Relaxed structures from a DFT study of the gas-phase ligand exchange InCp + AlCl3 → InCl + AlCpCl2

They can include metastable forms and fragments. Learned potentials proposed many of the starting structures.

A free molecule (5 C, 5 H and 1 In atoms, singlet), relaxed in ωB97X-D3(BJ):
11
pbc="F F F"
In 0.057 -0.394 2.059
C 0.272 -1.117 -0.422
H 0.522 -2.154 -0.652
C 1.199 -0.054 -0.245
H 2.285 -0.132 -0.315
C 0.461 1.135 0.003
H 0.882 2.129 0.157
C -0.921 0.807 -0.021
H -1.748 1.506 0.111
C -1.038 -0.585 -0.284
H -1.97 -1.141 -0.389

The products' complex (1 Al, 5 C, 3 Cl, 5 H and 1 In atoms, singlet), relaxed in ωB97X-D3(BJ):
15
pbc="F F F"
In 1.768 -1.646 3.36
C 0.495 0.132 -1.558
H 1.387 -0.161 -2.109
C 0.313 1.359 -0.853
H 1.038 2.17 -0.783
C -0.958 1.316 -0.226
H -1.374 2.084 0.425
C -1.551 0.057 -0.51
H -2.508 -0.303 -0.133
C -0.654 -0.667 -1.349
H -0.801 -1.684 -1.71
Al 0.328 -0.307 0.632
Cl -0.041 -2.43 1.26
Cl 0.002 0.527 2.692
Cl 2.556 -0.445 0.861

An intermediate (1 Al, 5 C, 3 Cl, 5 H and 1 In atoms, singlet), relaxed in ωB97X-D3(BJ):
15
pbc="F F F"
In 1.08 0.974 2.553
C 0.327 -0.197 -1.022
H 0.921 -0.553 -1.875
C 0.608 1.105 -0.411
H 1.595 1.573 -0.376
C -0.59 1.645 0.026
H -0.713 2.608 0.529
C -1.663 0.754 -0.336
H -2.717 0.908 -0.098
C -1.134 -0.321 -1.01
H -1.686 -1.168 -1.422
Al 0.825 -1.55 0.384
Cl 0.802 -3.532 -0.315
Cl -0.423 -1.291 2.17
Cl 2.768 -0.953 1.204
